Relaxed structures from a DFT study of these cases:
- HfI4 adsorbed on a full inhibitor layer of butylphosphonic acid (bound by BuPO3H2 → PC4H10O3* + ½ H2; 5.7 per nm²) on bare Ru(0001)
- the reaction [C4H10O3P]H* + HfI4 → [C4H10O3P]HfI3* + HI at a full inhibitor layer of butylphosphonic acid (bound by BuPO3H2 → PC4H10O3* + ½ H2; 5.7 per nm²) on bare Ru(0001)
- the reaction HfI4 → HfI3* + I* at a full inhibitor layer of butylphosphonic acid (bound by BuPO3H2 → PC4H10O3* + ½ H2; 5.7 per nm²) on bare Ru(0001)
- HfI4 adsorbed on a full inhibitor layer of butylphosphonic acid (bound by BuPO3H2 → PC4H10O3* + ½ H2; 5.7 per nm²), less one molecule per cell, on bare Ru(0001)
- the reaction [C4H10O3P]* + HfI4 → I* + [C4H10O3P]HfI3* at a full inhibitor layer of butylphosphonic acid (bound by BuPO3H2 → PC4H10O3* + ½ H2; 5.7 per nm²), less one molecule per cell, on bare Ru(0001)
- the reaction HfI4 → HfI3* + I* at a full inhibitor layer of butylphosphonic acid (bound by BuPO3H2 → PC4H10O3* + ½ H2; 5.7 per nm²), less one molecule per cell, on bare Ru(0001)

They can include metastable forms and reference structures, such as a clean host or a free molecule. Learned potentials proposed many of the starting structures, and made any amorphous part.

A slab (C32H80HfI4O24P8Ru100), relaxed in r2SCAN+rVV10 with the first 50 atoms held:
249
Lattice="13.485 0 0 -6.7425 11.6784 0 0 0 32.5" pbc="T T F"
Ru 0 1.557 6
Ru 2.697 1.557 6
Ru 5.394 1.557 6
Ru 8.091 1.557 6
Ru 10.788 1.557 6
Ru -1.349 3.893 6
Ru 1.348 3.893 6
Ru 4.045 3.893 6
Ru 6.742 3.893 6
Ru 9.439 3.893 6
Ru -2.697 6.229 6
Ru 0 6.229 6
Ru 2.697 6.229 6
Ru 5.394 6.229 6
Ru 8.091 6.229 6
Ru -4.046 8.564 6
Ru -1.349 8.564 6
Ru 1.348 8.564 6
Ru 4.045 8.564 6
Ru 6.742 8.564 6
Ru -5.394 10.9 6
Ru -2.697 10.9 6
Ru 0 10.9 6
Ru 2.697 10.9 6
Ru 5.394 10.9 6
Ru 1.348 0.779 8.126
Ru 4.045 0.779 8.126
Ru 6.742 0.779 8.126
Ru 9.439 0.779 8.126
Ru 12.136 0.779 8.126
Ru 0 3.114 8.126
Ru 2.697 3.114 8.126
Ru 5.394 3.114 8.126
Ru 8.091 3.114 8.126
Ru 10.788 3.114 8.126
Ru -1.349 5.45 8.126
Ru 1.348 5.45 8.126
Ru 4.045 5.45 8.126
Ru 6.742 5.45 8.126
Ru 9.439 5.45 8.126
Ru -2.697 7.786 8.126
Ru 0 7.786 8.126
Ru 2.697 7.786 8.126
Ru 5.394 7.786 8.126
Ru 8.091 7.786 8.126
Ru -4.046 10.121 8.126
Ru -1.349 10.121 8.126
Ru 1.348 10.121 8.126
Ru 4.045 10.121 8.126
Ru 6.742 10.121 8.126
Ru 5.404 1.554 10.249
Ru -1.34 3.884 10.246
Ru 9.433 3.89 10.231
Ru -2.694 6.223 10.219
Ru 0.007 6.231 10.242
Ru 2.704 6.228 10.241
Ru 8.079 6.234 10.23
Ru -4.058 8.571 10.227
Ru 8.094 1.55 10.285
Ru 10.771 1.538 10.264
Ru 0.002 1.559 10.258
Ru 2.707 1.564 10.268
Ru 1.359 3.884 10.255
Ru 4.054 3.891 10.259
Ru 6.74 3.891 10.256
Ru 5.393 6.234 10.258
Ru -1.339 8.575 10.251
Ru 1.346 8.568 10.288
Ru 4.04 8.568 10.272
Ru 6.731 8.576 10.265
Ru -5.398 10.904 10.263
Ru -2.681 10.898 10.264
Ru 0.013 10.895 10.309
Ru 2.681 10.899 10.302
Ru 5.393 10.9 10.268
Ru -1.349 5.441 12.247
Ru 9.436 5.446 12.243
Ru -2.741 7.757 12.212
Ru 1.37 0.797 12.297
Ru 4.075 0.791 12.293
Ru 6.742 0.817 12.324
Ru 12.113 0.813 12.283
Ru -0.004 3.12 12.292
Ru 2.738 3.128 12.323
Ru 5.407 3.143 12.275
Ru 8.102 3.144 12.301
Ru 10.777 3.119 12.257
Ru 1.356 5.448 12.268
Ru 4.093 5.428 12.27
Ru 6.712 5.426 12.289
Ru -0.041 7.74 12.298
Ru 2.716 7.747 12.301
Ru 5.394 7.78 12.313
Ru 8.07 7.774 12.267
Ru -4.042 10.119 12.262
Ru -1.339 10.09 12.34
Ru 4.048 10.134 12.306
Ru 6.751 10.156 12.317
Ru 9.397 0.774 12.378
Ru 1.364 10.064 12.388
O -2.959 7.678 14.338
O -3.984 10.161 14.329
O 4.129 0.713 14.44
O 11.893 0.877 14.367
O 0.077 3.253 14.359
O 1.388 5.424 14.384
O -0.589 7.349 14.41
O 8.048 7.734 14.383
O 6.602 1.335 14.539
O 2.649 3.259 14.49
I 9.632 4.016 14.482
O 2.821 7.419 14.516
O 5.504 7.98 14.495
O -1.388 9.766 14.536
O 4.3 10.133 14.546
O 1.64 0.668 14.615
H 2.366 6.483 14.601
H -3.904 7.924 14.59
H 4.792 9.203 14.598
O 1.532 9.565 14.601
O 6.713 10.548 14.588
H -5.851 11.609 14.662
O 8.99 0.706 14.794
H 5.648 1.14 14.78
P 1.326 3.95 14.886
P -1.634 8.34 14.949
P -3.766 11.534 14.941
P 5.387 11.218 15.006
P 6.775 7.438 15.165
O 6.603 5.884 15.27
H 0.384 7.222 15.533
P 2.072 8.468 15.462
P 7.768 0.993 15.6
H 3.785 3.047 15.577
H 5.709 5.66 15.71
H 0.184 10.514 16.016
O 1.033 7.582 16.229
O 4.444 2.891 16.327
H 0.254 1.157 16.548
H 4.148 8.752 16.545
O 7.938 2.17 16.603
H -0.609 5.242 16.644
O 4.421 5.425 16.612
H -2.641 10.557 16.64
C 0.245 11.418 16.615
H 5.96 0.109 16.718
C 1.173 4.029 16.666
C -2.007 8.049 16.692
H -3.083 8.255 16.742
H 6.815 9.223 16.687
C -3.567 11.135 16.674
H -1.933 6.958 16.758
C 7.05 8.16 16.783
C 3.123 9.001 16.819
H 3.048 10.09 16.83
C 5.35 11.467 16.787
H -0.916 3.535 16.852
H 8.14 8.108 16.89
H -4.356 10.4 16.869
H 11.254 0.468 16.974
H 1.883 4.793 16.996
H 1.501 3.064 17.064
C -0.243 4.344 17.155
H -6.052 11.285 17.24
C -0.065 0.395 17.265
P 4.691 4.115 17.283
H 5.141 10.536 17.314
H 2.494 1.249 17.683
O 6.174 3.964 17.718
C 3.248 0.47 17.806
H 4.209 0.985 17.78
I 9.357 5.518 17.921
H -0.283 8.435 17.921
C -1.345 8.671 17.912
H -1.419 9.758 17.885
C 6.426 7.552 18.033
H 5.339 7.65 18.023
C 0.857 11.208 18.004
H 6.626 6.48 18.064
H 1.874 11.601 18.053
H 3.172 7.376 18.223
C 2.817 8.411 18.196
H 0.933 10.142 18.206
Hf 7.926 3.269 18.289
H 1.742 8.353 18.368
C -0.101 1.045 18.644
H -0.807 1.871 18.595
H 2.759 3.565 18.598
H 0.169 6.662 18.634
C -0.311 4.553 18.669
H 0.876 1.502 18.825
C 3.8 3.807 18.811
H 6.688 1.247 18.984
H -1.363 4.647 18.957
H 1.541 5.639 18.975
H -1.009 11.489 19.012
C 6.769 0.149 19.118
H -3.084 8.374 19.148
H -4.658 10.927 19.123
C -3.682 11.42 19.134
H 4.256 2.89 19.201
H 0.058 3.658 19.178
C 0.475 5.757 19.156
H -1.96 7.044 19.165
C -2.014 8.134 19.178
H 8.118 8.192 19.174
H 4.539 9.225 19.212
H 6.761 9.295 19.227
H 3.149 10.281 19.208
H -2.954 10.606 19.188
I 10.131 1.933 19.338
C 7.025 8.234 19.257
C 3.45 9.234 19.313
H 3.368 5.791 19.557
H 5.366 11.289 19.675
C 13.034 0.165 19.834
C 3.884 4.887 19.887
H 4.926 5.165 20.059
H -6.404 11.128 20.065
H 0.339 5.916 20.229
C 3.191 0.61 20.375
H 2.475 1.435 20.368
H 4.191 1.044 20.458
H -0.342 8.407 20.52
C -1.409 8.64 20.474
C 0.527 11.524 20.517
C 6.604 7.622 20.582
H -1.518 9.72 20.586
H 0.641 10.448 20.646
H 8.236 0.31 20.706
H 12.885 0.781 20.723
H 6.955 6.591 20.66
H 5.519 7.611 20.689
C 3.064 8.727 20.692
H 3.41 7.706 20.844
H 1.979 8.724 20.82
I 7.069 3.502 20.965
H 2.246 4.038 20.994
C 3.276 4.364 21.186
H 3.011 0.025 21.28
H 6.572 0.206 21.274
H -1.887 8.168 21.334
H 7.015 8.181 21.425
H 3.833 3.468 21.479
H 3.492 9.347 21.483
H 2.624 6.205 22.138
C 3.295 5.367 22.329
H 4.302 5.767 22.479
H 2.98 4.902 23.265
